Relaxed point defects in Zn2SbN3 (Cmc21)

Each is one defect in a periodic cell, named by the atoms that it adds and removes. Nearby atoms may have rearranged, and its site needn't be the most stable one. Unless it was free, the lattice is the bulk crystal's, which may come from another functional.

One N vacancy (N35Sb12Zn24, charge +1), loosely relaxed in r2SCAN:
71
Lattice="9.9825 0 0 0 0 -10.7917 4.9912 8.6258 -5.3959" pbc="T T T"
N 5.008 7.761 -14.17
N 8.347 7.643 -14.133
N 11.625 7.661 -14.14
Zn 6.691 6.688 -13.458
Sb 10.003 6.747 -13.513
Zn 13.283 6.734 -13.466
N 4.97 3.777 -11.471
N 9.977 6.647 -11.474
N 8.317 3.823 -11.43
N 11.615 3.847 -11.412
N 6.629 6.707 -11.44
N 13.318 6.714 -11.443
Zn 1.707 1.929 -11.119
Sb 4.984 7.619 -10.859
Sb 4.996 1.845 -10.823
Sb 9.95 4.72 -10.815
Zn 3.275 4.827 -10.776
Zn 6.692 4.815 -10.764
Zn 8.246 7.674 -10.76
Zn 11.7 7.685 -10.759
Zn 8.259 1.927 -10.724
N 4.987 1.963 -8.779
N 3.353 4.766 -8.751
N 9.98 4.846 -8.771
N 4.985 7.704 -8.806
N 8.412 1.883 -8.716
N 6.632 4.774 -8.738
N 8.321 7.659 -8.741
N 11.621 7.659 -8.733
Sb 10.189 1.137 -8.173
Zn 6.797 0.92 -8.055
Zn 8.254 3.773 -8.064
Sb 5 3.894 -8.097
Zn 6.693 6.678 -8.064
Zn 13.269 6.707 -8.075
Sb 9.967 6.797 -8.113
Zn 3.527 0.806 -7.97
Zn 11.701 4.091 -7.97
N 9.985 0.918 -6.102
N 4.968 3.785 -6.065
N 9.974 6.648 -6.075
N 3.335 0.973 -6.028
N 6.621 0.955 -6.042
N 8.305 3.836 -6.041
N 11.608 3.828 -6.032
N 6.627 6.711 -6.044
N 13.326 6.711 -6.049
Sb 4.997 1.856 -5.406
Zn 8.272 1.92 -5.409
Sb 9.942 4.713 -5.42
Zn 6.693 4.819 -5.359
Sb 4.987 7.59 -5.406
Zn 8.253 7.657 -5.363
Zn 11.701 7.682 -5.367
Zn 1.688 1.922 -5.349
Zn 3.264 4.825 -5.346
N 8.318 1.91 -3.373
N 4.977 1.967 -3.372
N 9.969 4.822 -3.383
N 1.631 1.91 -3.315
N 3.341 4.809 -3.332
N 6.628 4.786 -3.338
Sb 9.945 1.005 -2.76
Zn 3.27 0.924 -2.686
Zn 6.709 0.938 -2.665
Zn 8.24 3.79 -2.663
Zn 11.696 3.829 -2.688
Sb 4.983 3.908 -2.718
N 9.972 0.896 -0.707
N 3.347 0.936 -0.621
N 6.634 0.957 -0.641

One N vacancy (N35Sb12Zn24, charge -1), loosely relaxed in r2SCAN:
71
Lattice="9.9825 0 0 0 0 -10.7917 4.9912 8.6258 -5.3959" pbc="T T T"
N 4.992 7.767 -14.191
N 8.333 7.651 -14.13
N 11.638 7.65 -14.128
Sb 9.984 6.785 -13.516
Zn 6.658 6.716 -13.426
Zn 13.314 6.72 -13.423
N 4.989 3.764 -11.484
N 8.33 3.86 -11.461
N 11.646 3.864 -11.453
N 9.986 6.659 -11.477
N 6.584 6.71 -11.415
N 13.401 6.731 -11.41
Sb 4.987 1.832 -10.835
Zn 1.709 1.94 -10.803
Zn 8.269 1.941 -10.815
Sb 9.985 4.716 -10.833
Zn 6.689 4.842 -10.764
Zn 3.3 4.857 -10.763
Zn 8.222 7.643 -10.784
Zn 11.751 7.648 -10.781
Sb 5.013 7.807 -10.76
N 1.635 1.922 -8.833
N 8.329 1.924 -8.849
N 4.989 1.952 -8.794
N 9.985 4.836 -8.791
N 8.336 7.647 -8.751
N 11.634 7.645 -8.751
N 3.346 4.774 -8.736
N 6.639 4.773 -8.735
N 4.992 7.605 -8.637
Zn 3.22 0.947 -8.121
Zn 6.754 0.948 -8.121
Zn 8.257 3.769 -8.113
Zn 11.71 3.771 -8.111
Sb 4.993 3.891 -8.138
Sb 9.985 6.767 -8.141
Sb 9.967 1.112 -8.001
Zn 6.714 6.663 -8.04
Zn 13.257 6.665 -8.037
N 3.331 0.943 -6.069
N 6.642 0.945 -6.07
N 4.986 3.761 -6.09
N 8.333 3.833 -6.063
N 11.621 3.824 -6.062
N 9.981 6.641 -6.098
N 6.636 6.71 -6.019
N 13.321 6.706 -6.012
Sb 4.985 1.822 -5.455
Sb 9.979 4.72 -5.435
Zn 3.28 4.825 -5.363
Zn 6.691 4.829 -5.364
Sb 4.989 7.622 -5.407
Zn 8.253 7.68 -5.358
Zn 11.706 7.684 -5.358
Zn 1.873 2.027 -5.287
Zn 8.096 2.036 -5.292
N 4.988 1.956 -3.414
N 9.986 4.843 -3.4
N 1.63 1.899 -3.335
N 8.354 1.895 -3.344
N 3.347 4.786 -3.34
N 6.634 4.783 -3.344
Zn 3.277 0.91 -2.679
Zn 6.702 0.913 -2.684
Sb 9.983 0.937 -2.742
Zn 8.271 3.816 -2.673
Zn 11.697 3.817 -2.666
Sb 4.991 3.895 -2.728
N 3.347 0.944 -0.669
N 6.625 0.945 -0.675
N 9.98 0.914 -0.721

One Zn vacancy (N36Sb12Zn23, charge -1, atomic moments summing to 0.7 μB), loosely relaxed in r2SCAN:
71
Lattice="9.9825 0 0 0 0 -10.7917 4.9912 8.6258 -5.3959" pbc="T T T"
N 4.99 7.721 -14.186
N 8.348 7.65 -14.13
N 11.623 7.657 -14.133
Zn 6.7 6.696 -13.459
Zn 13.264 6.686 -13.456
Sb 9.988 6.762 -13.495
N 4.994 3.802 -11.478
N 11.682 3.941 -11.504
N 9.948 6.662 -11.459
N 8.339 3.845 -11.433
N 6.623 6.726 -11.437
N 13.334 6.729 -11.437
Sb 5.013 1.901 -10.788
Zn 8.284 1.937 -10.76
Sb 10.035 4.676 -10.838
Zn 3.261 4.824 -10.751
Zn 6.728 4.834 -10.762
Sb 4.982 7.63 -10.825
Zn 8.258 7.685 -10.765
Zn 11.694 7.675 -10.765
N 5.004 1.969 -8.768
N 9.989 4.841 -8.787
N 4.994 7.723 -8.787
N 1.698 1.921 -8.694
N 8.351 1.911 -8.741
N 3.362 4.8 -8.733
N 6.644 4.787 -8.737
N 8.335 7.67 -8.732
N 11.627 7.669 -8.735
Sb 10.042 1.055 -8.171
Zn 3.258 0.927 -8.072
Zn 6.743 0.927 -8.062
Zn 8.279 3.804 -8.072
Zn 11.712 3.789 -8.101
Sb 4.996 3.913 -8.113
Zn 6.698 6.692 -8.063
Zn 13.264 6.693 -8.057
Sb 9.984 6.769 -8.134
N 9.966 0.918 -6.102
N 4.994 3.772 -6.079
N 9.973 6.662 -6.09
N 3.354 0.959 -6.031
N 6.638 0.96 -6.038
N 8.329 3.849 -6.045
N 11.618 3.85 -6.049
N 6.611 6.713 -6.045
N 13.312 6.685 -6.035
Sb 4.994 1.839 -5.418
Zn 1.7 1.934 -5.416
Zn 8.276 1.936 -5.375
Sb 9.979 4.725 -5.424
Zn 3.267 4.801 -5.377
Zn 6.703 4.819 -5.367
Sb 4.965 7.616 -5.434
Zn 11.702 7.683 -5.37
Zn 8.233 7.657 -5.34
N 1.634 1.908 -3.377
N 8.346 1.92 -3.358
N 4.998 1.968 -3.375
N 3.356 4.786 -3.358
N 9.981 4.839 -3.39
N 6.642 4.79 -3.338
Zn 6.727 0.947 -2.666
Zn 3.235 0.958 -2.696
Sb 9.98 1.028 -2.698
Zn 8.274 3.807 -2.666
Zn 11.711 3.79 -2.657
Sb 4.992 3.908 -2.736
N 3.496 0.834 -0.738
N 9.823 0.853 -0.724
N 6.615 0.966 -0.641

One Sb vacancy (N36Sb11Zn24, charge -5), loosely relaxed in r2SCAN:
71
Lattice="9.9825 0 0 0 0 -10.7917 4.9912 8.6258 -5.3959" pbc="T T T"
N 4.99 7.54 -14.182
N 8.342 7.635 -14.137
N 11.621 7.636 -14.134
Zn 6.641 6.74 -13.497
Zn 13.321 6.742 -13.498
Sb 9.982 6.771 -13.514
N 4.986 3.772 -11.475
N 8.336 3.868 -11.455
N 11.622 3.868 -11.457
N 6.632 6.698 -11.453
N 9.98 6.655 -11.466
N 13.326 6.702 -11.453
Sb 4.983 1.829 -10.779
Zn 8.345 1.888 -10.763
Sb 9.982 4.702 -10.8
Sb 4.989 7.632 -10.848
Zn 8.245 7.672 -10.769
Zn 11.716 7.683 -10.777
Zn 1.649 1.884 -10.739
Zn 3.262 4.81 -10.738
Zn 6.714 4.809 -10.737
N 8.254 1.969 -8.867
N 4.999 1.941 -8.755
N 1.732 1.968 -8.847
N 10 4.863 -8.768
N 5 7.595 -8.775
N 3.358 4.823 -8.721
N 6.652 4.801 -8.72
N 8.336 7.659 -8.748
N 11.636 7.673 -8.749
Sb 4.995 3.883 -8.158
Zn 3.075 0.913 -8.089
Zn 6.871 0.942 -8.111
Zn 8.295 3.68 -8.089
Zn 11.693 3.691 -8.104
Sb 9.988 6.785 -8.13
Zn 6.684 6.684 -8.034
Zn 13.288 6.7 -8.03
N 3.347 0.935 -6.057
N 6.632 0.946 -6.064
N 4.99 3.78 -6.1
N 11.653 3.875 -6.052
N 9.978 6.657 -6.09
N 8.316 3.876 -6.049
N 6.614 6.746 -6.042
N 13.34 6.75 -6.034
Sb 4.988 1.836 -5.47
N 9.981 0.964 -5.377
Zn 1.727 1.95 -5.425
Zn 8.252 1.949 -5.411
Sb 9.986 4.713 -5.448
Zn 3.289 4.869 -5.365
Zn 6.694 4.868 -5.364
Zn 8.236 7.698 -5.371
Zn 11.718 7.705 -5.368
Sb 4.989 7.7 -5.327
N 4.994 1.967 -3.422
N 9.984 4.836 -3.401
N 1.716 1.952 -3.335
N 8.278 1.957 -3.327
N 3.338 4.76 -3.342
N 6.648 4.762 -3.342
Sb 9.989 0.993 -2.998
Zn 3.282 0.943 -2.678
Zn 6.705 0.954 -2.67
Zn 8.269 3.809 -2.661
Zn 11.702 3.803 -2.66
Sb 4.993 3.901 -2.732
N 9.979 0.909 -0.871
N 3.367 0.946 -0.685
N 6.605 0.954 -0.678

One Sb vacancy (N36Sb11Zn24, charge -4, atomic moments summing to 0.7 μB), loosely relaxed in r2SCAN:
71
Lattice="9.9825 0 0 0 0 -10.7917 4.9912 8.6258 -5.3959" pbc="T T T"
N 4.999 7.584 -14.186
N 8.343 7.639 -14.138
N 11.627 7.639 -14.137
Zn 6.638 6.746 -13.498
Zn 13.336 6.75 -13.504
Sb 9.986 6.776 -13.517
N 4.989 3.771 -11.477
N 6.634 6.703 -11.454
N 9.981 6.661 -11.472
N 13.328 6.705 -11.458
N 8.337 3.864 -11.448
N 11.623 3.856 -11.437
Sb 4.99 1.832 -10.796
Zn 1.618 1.877 -10.783
Zn 8.347 1.883 -10.78
Sb 9.979 4.714 -10.808
Zn 3.267 4.818 -10.752
Sb 4.99 7.629 -10.845
Zn 8.243 7.681 -10.773
Zn 11.72 7.684 -10.78
Zn 6.714 4.816 -10.748
N 1.762 1.99 -8.868
N 8.24 1.982 -8.868
N 4.992 1.942 -8.762
N 9.988 4.864 -8.775
N 4.993 7.587 -8.773
N 11.635 7.663 -8.752
N 3.342 4.788 -8.728
N 6.647 4.794 -8.727
N 8.337 7.663 -8.748
Zn 3.122 0.916 -8.089
Zn 6.867 0.927 -8.098
Zn 8.291 3.704 -8.081
Zn 11.674 3.719 -8.081
Sb 4.999 3.888 -8.149
Sb 9.986 6.785 -8.129
Zn 6.686 6.685 -8.04
Zn 13.282 6.682 -8.04
N 3.345 0.946 -6.061
N 6.634 0.95 -6.061
N 4.989 3.778 -6.098
N 9.979 6.654 -6.091
N 8.317 3.868 -6.047
N 11.645 3.868 -6.05
N 6.62 6.737 -6.048
N 13.337 6.735 -6.044
Sb 4.99 1.837 -5.46
N 9.984 0.964 -5.377
Zn 1.732 1.949 -5.397
Zn 8.252 1.946 -5.398
Sb 9.98 4.714 -5.44
Zn 3.283 4.86 -5.361
Zn 6.698 4.863 -5.361
Zn 8.236 7.692 -5.371
Zn 11.721 7.693 -5.371
Sb 4.988 7.672 -5.34
N 4.992 1.964 -3.415
N 9.988 4.839 -3.396
N 1.714 1.952 -3.316
N 8.278 1.954 -3.316
N 3.338 4.768 -3.339
N 6.649 4.769 -3.34
Sb 9.987 0.988 -2.999
Zn 3.28 0.942 -2.667
Zn 6.707 0.945 -2.671
Zn 8.266 3.808 -2.657
Sb 4.994 3.905 -2.736
Zn 11.707 3.806 -2.649
N 9.975 0.894 -0.864
N 6.611 0.949 -0.672
N 3.358 0.953 -0.664

One interstitial N atom (N37Sb12Zn24, charge +1), loosely relaxed in r2SCAN:
73
Lattice="9.9825 0 0 0 0 -10.7917 4.9912 8.6258 -5.3959" pbc="T T T"
N 8.382 7.561 -14.134
N 11.628 7.636 -14.122
N 4.978 7.701 -14.147
Sb 10.021 6.689 -13.509
Zn 6.705 6.679 -13.446
Zn 13.256 6.665 -13.449
N 4.967 3.772 -11.467
N 11.607 3.915 -11.54
N 9.968 6.638 -11.47
N 8.321 3.827 -11.42
N 6.617 6.703 -11.427
N 13.306 6.701 -11.43
Zn 1.775 1.983 -11.242
Sb 4.986 1.841 -10.81
Zn 8.26 1.929 -10.759
Sb 9.96 4.713 -10.81
Zn 3.262 4.8 -10.767
Zn 6.695 4.801 -10.75
Sb 4.967 7.553 -10.774
Zn 8.249 7.66 -10.757
Zn 11.686 7.672 -10.75
N 2.036 2.612 -9.22
N 5.024 1.956 -8.767
N 9.943 4.879 -8.771
N 1.875 1.527 -8.7
N 8.298 1.909 -8.735
N 6.629 4.787 -8.731
N 3.409 4.894 -8.741
N 4.989 7.707 -8.744
N 8.302 7.66 -8.748
N 11.606 7.666 -8.73
Sb 4.991 3.9 -8.116
Sb 9.948 6.815 -8.11
Zn 3.577 0.722 -7.967
Zn 6.687 0.905 -8.042
Sb 9.857 0.962 -7.992
Zn 8.231 3.801 -8.05
Zn 11.701 4.205 -8.014
Zn 6.695 6.677 -8.04
Zn 13.264 6.765 -8.026
N 4.969 3.783 -6.08
N 11.606 3.83 -6.073
N 9.969 6.645 -6.079
N 6.608 0.947 -6.029
N 9.911 0.874 -5.966
N 3.342 0.955 -6.02
N 8.296 3.82 -6.034
N 6.62 6.713 -6.018
N 13.324 6.732 -6.019
Zn 1.697 1.925 -5.38
Sb 4.987 1.86 -5.402
Sb 9.943 4.708 -5.446
Zn 3.274 4.821 -5.373
Sb 4.988 7.615 -5.394
Zn 8.257 7.663 -5.353
Zn 8.207 1.933 -5.325
Zn 6.684 4.818 -5.343
Zn 11.686 7.679 -5.349
N 4.988 1.966 -3.374
N 3.356 4.786 -3.363
N 9.977 4.781 -3.412
N 1.637 1.907 -3.338
N 8.302 1.908 -3.317
N 6.63 4.781 -3.324
Sb 9.955 1.022 -2.757
Zn 11.694 3.837 -2.764
Zn 3.291 0.923 -2.722
Sb 4.985 3.899 -2.716
Zn 6.689 0.927 -2.636
Zn 8.245 3.797 -2.648
N 3.387 0.906 -0.692
N 9.999 0.925 -0.699
N 6.63 0.952 -0.622

One interstitial N atom (N37Sb12Zn24, charge +3), loosely relaxed in r2SCAN:
73
Lattice="9.9825 0 0 0 0 -10.7917 4.9912 8.6258 -5.3959" pbc="T T T"
N 5.021 7.656 -14.209
N 8.397 7.646 -14.124
N 11.663 7.665 -14.124
Sb 10.039 6.727 -13.501
Zn 13.233 6.612 -13.438
Zn 6.771 6.673 -13.445
N 5.008 3.797 -11.465
N 10.014 6.653 -11.466
N 8.362 3.84 -11.415
N 11.645 3.859 -11.438
N 6.679 6.702 -11.44
N 13.34 6.727 -11.44
Zn 1.723 1.925 -11.236
Sb 5.015 1.866 -10.841
Zn 8.271 1.939 -10.834
Sb 9.997 4.731 -10.796
Zn 3.297 4.813 -10.783
Zn 6.739 4.807 -10.758
Sb 5.03 7.527 -10.795
Zn 11.715 7.696 -10.75
Zn 8.289 7.662 -10.746
N 1.48 1.836 -9.051
N 5.034 2.002 -8.796
N 8.293 1.969 -8.786
N 3.435 4.861 -8.773
N 5.02 7.708 -8.774
N 6.674 4.804 -8.741
N 10.025 4.871 -8.747
N 8.342 7.676 -8.741
N 11.641 7.68 -8.738
N 2.246 2.284 -8.329
Zn 6.641 0.935 -8.053
Sb 5.044 3.934 -8.095
Zn 6.75 6.691 -8.051
Sb 9.985 6.832 -8.099
Zn 13.289 6.772 -8.067
Sb 9.575 0.774 -7.985
Zn 8.296 3.872 -8.043
Zn 3.717 0.748 -7.907
Zn 11.785 4.351 -7.883
N 4.995 3.801 -6.066
N 9.997 6.666 -6.063
N 13.33 6.717 -6.051
N 9.981 0.883 -6.049
N 3.382 0.959 -5.994
N 6.644 0.976 -6.047
N 8.337 3.84 -6.041
N 11.634 3.865 -6.001
N 6.67 6.718 -6.033
Sb 5.01 7.59 -5.486
Sb 5.026 1.882 -5.38
Zn 1.756 1.962 -5.368
Sb 9.96 4.739 -5.403
Zn 8.291 7.678 -5.354
Zn 11.708 7.685 -5.359
Zn 8.222 1.984 -5.323
Zn 3.311 4.838 -5.336
Zn 6.721 4.83 -5.349
N 5.008 1.981 -3.355
N 10.001 4.817 -3.373
N 1.655 1.912 -3.346
N 8.326 1.932 -3.338
N 3.369 4.772 -3.338
N 6.667 4.796 -3.338
Sb 9.968 1.025 -2.782
Zn 3.302 0.934 -2.705
Zn 6.719 0.943 -2.654
Zn 11.713 3.821 -2.702
Sb 5.028 3.918 -2.706
Zn 8.277 3.82 -2.639
N 9.976 0.906 -0.737
N 3.377 0.94 -0.646
N 6.643 0.952 -0.639

One interstitial N atom (N37Sb12Zn24, charge -1), loosely relaxed in r2SCAN:
73
Lattice="9.9825 0 0 0 0 -10.7917 4.9912 8.6258 -5.3959" pbc="T T T"
N 11.675 7.531 -14.169
N 4.997 7.726 -14.168
N 8.325 7.684 -14.132
Sb 9.976 6.787 -13.529
Zn 13.293 6.649 -13.418
Zn 6.701 6.683 -13.43
N 4.959 3.747 -11.538
N 9.953 6.652 -11.488
N 8.296 3.84 -11.409
N 11.597 3.854 -11.41
N 6.605 6.689 -11.411
N 13.317 6.725 -11.415
Sb 5.028 1.784 -10.911
Zn 1.731 1.939 -10.788
Zn 8.219 1.923 -10.776
Sb 9.944 4.724 -10.802
Zn 3.28 4.802 -10.777
Sb 4.978 7.613 -10.809
Zn 11.665 7.691 -10.777
Zn 6.622 4.766 -10.748
Zn 8.238 7.653 -10.728
N 5.53 1.758 -9.02
N 1.632 1.941 -8.766
N 8.389 1.916 -8.762
N 9.927 4.843 -8.765
N 3.254 4.92 -8.753
N 11.561 7.679 -8.776
N 4.974 7.752 -8.77
N 6.557 4.81 -8.716
N 8.308 7.656 -8.719
Zn 6.912 0.766 -8.071
Sb 10.003 1.043 -8.122
Zn 8.17 3.789 -8.07
Zn 11.677 3.836 -8.076
Sb 9.95 6.779 -8.114
Zn 13.191 6.798 -8.07
N 4.605 2.188 -8.015
Zn 6.697 6.712 -8.047
Zn 3.086 0.881 -7.932
Sb 4.87 4.147 -7.931
N 6.651 0.939 -6.08
N 9.97 0.919 -6.082
N 9.959 6.662 -6.073
N 13.321 6.734 -6.053
N 8.293 3.852 -6.044
N 11.598 3.861 -6.041
N 6.63 6.738 -6.024
N 3.238 0.91 -5.917
N 4.946 3.972 -5.895
Sb 4.947 1.895 -5.703
Zn 8.232 1.942 -5.383
Sb 9.943 4.726 -5.421
Sb 4.978 7.612 -5.42
Zn 8.246 7.738 -5.37
Zn 11.689 7.705 -5.392
Zn 1.681 1.973 -5.329
Zn 3.188 4.873 -5.28
Zn 6.714 4.857 -5.297
N 4.986 1.975 -3.555
N 8.335 1.937 -3.369
N 9.941 4.845 -3.38
N 1.614 1.953 -3.319
N 3.319 4.784 -3.291
N 6.634 4.803 -3.295
Zn 3.297 0.975 -2.778
Zn 6.656 0.973 -2.798
Sb 4.98 3.855 -2.793
Sb 9.963 1.056 -2.713
Zn 8.24 3.811 -2.641
Zn 11.673 3.836 -2.635
N 6.671 0.926 -0.791
N 9.973 0.919 -0.679
N 3.324 0.968 -0.731

One interstitial N atom (N37Sb12Zn24, charge -3), loosely relaxed in r2SCAN:
73
Lattice="9.9825 0 0 0 0 -10.7917 4.9912 8.6258 -5.3959" pbc="T T T"
N 8.287 7.707 -14.081
N 11.59 7.652 -14.126
N 4.825 7.469 -14.014
Zn 6.641 6.663 -13.491
Sb 9.933 6.812 -13.503
Zn 13.158 6.609 -13.413
N 5.022 3.813 -11.453
N 6.663 6.679 -11.455
N 9.98 6.67 -11.457
N 8.363 3.83 -11.447
N 11.637 3.886 -11.415
N 13.279 6.689 -11.396
Sb 4.99 7.597 -10.949
Sb 5.023 1.87 -10.8
Zn 8.307 1.894 -10.801
Sb 9.984 4.742 -10.797
Zn 6.736 4.807 -10.762
Zn 3.299 4.831 -10.71
Zn 8.249 7.676 -10.747
Zn 11.705 7.698 -10.723
Zn 1.913 2.133 -10.556
N 1.087 0.473 -10.157
N 5.021 7.697 -8.934
N 8.487 1.875 -8.792
N 5.071 1.981 -8.757
N 10.004 4.903 -8.763
N 6.689 4.75 -8.746
N 3.423 4.873 -8.703
N 8.328 7.681 -8.728
N 11.629 7.678 -8.705
Sb 10.229 0.929 -8.386
N 1.848 2.19 -8.435
Zn 6.847 0.933 -8.113
Zn 8.335 3.749 -8.1
Sb 5.027 3.915 -8.098
Zn 6.684 6.681 -8.088
Sb 9.969 6.828 -8.063
Zn 3.335 0.991 -8.002
Zn 13.315 6.778 -7.984
Zn 11.754 4.017 -7.915
N 10.044 0.875 -6.225
N 6.667 0.941 -6.088
N 4.99 3.747 -6.064
N 8.341 3.861 -6.085
N 6.538 6.639 -6.108
N 3.393 0.947 -5.972
N 13.284 6.588 -5.968
N 9.941 6.699 -6.042
N 11.588 3.87 -5.922
Zn 8.349 1.921 -5.534
Sb 5.048 1.824 -5.405
Zn 1.693 1.922 -5.441
Zn 6.707 4.815 -5.392
Sb 9.941 4.774 -5.397
Sb 4.934 7.63 -5.393
Zn 11.71 7.666 -5.369
Zn 3.268 4.769 -5.285
Zn 7.895 7.918 -5.277
N 8.349 1.964 -3.54
N 1.635 1.9 -3.376
N 5.04 1.953 -3.371
N 6.645 4.749 -3.355
N 9.953 4.872 -3.352
N 3.318 4.691 -3.28
Sb 9.933 0.991 -2.852
Zn 3.274 0.97 -2.69
Zn 8.273 3.774 -2.691
Sb 5.005 3.882 -2.706
Zn 6.844 0.947 -2.626
Zn 11.657 3.76 -2.649
N 9.126 0.503 -1.181
N 3.401 1.084 -0.703
N 6.61 0.957 -0.617

One interstitial N atom (N37Sb12Zn24, charge +2, atomic moments summing to 0.7 μB), loosely relaxed in r2SCAN:
73
Lattice="9.9825 0 0 0 0 -10.7917 4.9912 8.6258 -5.3959" pbc="T T T"
N 4.989 7.648 -14.178
N 8.377 7.591 -14.136
N 11.643 7.66 -14.126
Zn 13.231 6.62 -13.453
Sb 10.026 6.719 -13.514
Zn 6.738 6.653 -13.441
N 4.977 3.779 -11.474
N 11.619 3.901 -11.514
N 9.982 6.653 -11.475
N 8.338 3.839 -11.426
N 6.64 6.7 -11.429
N 13.319 6.714 -11.44
Zn 1.748 1.976 -11.247
Sb 4.991 1.854 -10.816
Zn 8.271 1.937 -10.813
Sb 9.975 4.73 -10.814
Zn 3.272 4.806 -10.781
Zn 6.705 4.793 -10.76
Sb 4.991 7.535 -10.778
Zn 8.261 7.663 -10.75
Zn 11.697 7.694 -10.761
N 1.837 2.492 -9.11
N 8.321 1.946 -8.77
N 4.974 1.968 -8.772
N 3.406 4.865 -8.76
N 9.986 4.88 -8.77
N 4.997 7.702 -8.756
N 6.644 4.781 -8.741
N 8.315 7.661 -8.743
N 11.617 7.677 -8.742
N 1.684 1.461 -8.535
Zn 6.649 0.942 -8.068
Sb 5.003 3.91 -8.113
Zn 6.712 6.674 -8.051
Sb 9.966 6.822 -8.11
Zn 13.263 6.759 -8.054
Sb 9.684 0.819 -7.985
Zn 8.273 3.848 -8.046
Zn 11.732 4.249 -7.954
Zn 3.561 0.735 -7.939
N 6.621 0.968 -6.053
N 4.977 3.788 -6.08
N 9.978 6.659 -6.076
N 9.944 0.874 -6.014
N 3.352 0.961 -6.002
N 8.318 3.831 -6.04
N 11.614 3.839 -6.045
N 6.633 6.707 -6.03
N 13.321 6.725 -6.043
Zn 1.72 1.94 -5.368
Sb 4.999 1.867 -5.393
Sb 9.954 4.725 -5.429
Zn 3.285 4.824 -5.363
Zn 6.696 4.813 -5.352
Sb 4.989 7.598 -5.439
Zn 8.259 7.667 -5.355
Zn 11.696 7.684 -5.356
Zn 8.208 1.959 -5.327
N 4.989 1.963 -3.367
N 3.358 4.768 -3.361
N 9.985 4.807 -3.398
N 1.639 1.904 -3.338
N 8.31 1.913 -3.33
N 6.642 4.776 -3.336
Sb 9.957 1.019 -2.77
Zn 11.696 3.832 -2.755
Zn 3.29 0.922 -2.708
Zn 8.259 3.803 -2.652
Sb 4.998 3.898 -2.722
Zn 6.695 0.936 -2.646
N 3.369 0.93 -0.66
N 9.995 0.915 -0.711
N 6.632 0.959 -0.626

One interstitial N atom (N37Sb12Zn24, charge -2, atomic moments summing to 0.8 μB), loosely relaxed in r2SCAN:
73
Lattice="9.9825 0 0 0 0 -10.7917 4.9912 8.6258 -5.3959" pbc="T T T"
N 4.974 7.596 -14.077
N 8.356 7.67 -14.131
N 11.63 7.654 -14.119
Zn 6.714 6.672 -13.489
Zn 13.259 6.654 -13.463
Sb 9.992 6.781 -13.491
N 9.995 6.644 -11.451
N 6.696 6.667 -11.471
N 6.611 0.954 -11.382
N 5.018 3.79 -11.431
N 8.372 3.796 -11.435
N 11.682 3.888 -11.405
N 13.322 6.7 -11.446
Sb 5.027 7.593 -10.969
Sb 5.011 1.852 -10.776
Zn 8.351 1.86 -10.76
Sb 10.002 4.704 -10.804
Zn 6.749 4.793 -10.746
Zn 3.314 4.856 -10.707
Zn 8.271 7.661 -10.735
Zn 11.738 7.679 -10.725
Zn 1.931 2.081 -10.582
N 10.313 1.041 -10.406
N 5.052 7.694 -8.968
N 10.012 4.859 -8.765
N 8.307 1.946 -8.662
N 5.015 1.982 -8.74
N 3.39 4.844 -8.689
N 6.645 4.803 -8.724
N 8.361 7.664 -8.713
N 11.665 7.663 -8.705
N 1.81 2.013 -8.505
Sb 10.047 1.024 -8.325
Zn 6.735 0.93 -8.057
Zn 8.275 3.825 -8.067
Sb 5.011 3.912 -8.08
Zn 6.687 6.717 -8.075
Sb 10.011 6.794 -8.097
Zn 3.342 0.916 -7.984
Zn 11.744 3.898 -7.976
Zn 13.337 6.763 -7.959
N 10.014 0.899 -6.192
N 8.322 3.915 -6.056
N 9.977 6.672 -6.058
N 6.595 6.766 -6.055
N 3.388 0.937 -5.967
N 6.631 0.923 -6.043
N 5.009 3.755 -6.043
N 11.61 3.84 -5.969
N 13.33 6.573 -5.922
Zn 8.289 1.953 -5.548
Sb 5.031 1.827 -5.368
Zn 1.708 1.908 -5.434
Sb 9.972 4.739 -5.392
Zn 6.691 4.875 -5.362
Sb 4.949 7.694 -5.413
Zn 8.225 7.714 -5.372
Zn 11.74 7.659 -5.361
Zn 3.282 4.746 -5.281
N 8.337 1.987 -3.56
N 1.666 1.905 -3.356
N 5.032 1.948 -3.331
N 3.356 4.723 -3.276
N 6.653 4.762 -3.337
N 9.995 4.847 -3.349
Sb 9.937 1.007 -2.937
Zn 8.281 3.778 -2.679
Sb 5.021 3.882 -2.682
Zn 3.281 0.94 -2.646
Zn 6.865 0.937 -2.605
Zn 11.705 3.775 -2.632
N 9.012 0.345 -1.369
N 3.368 0.994 -0.628
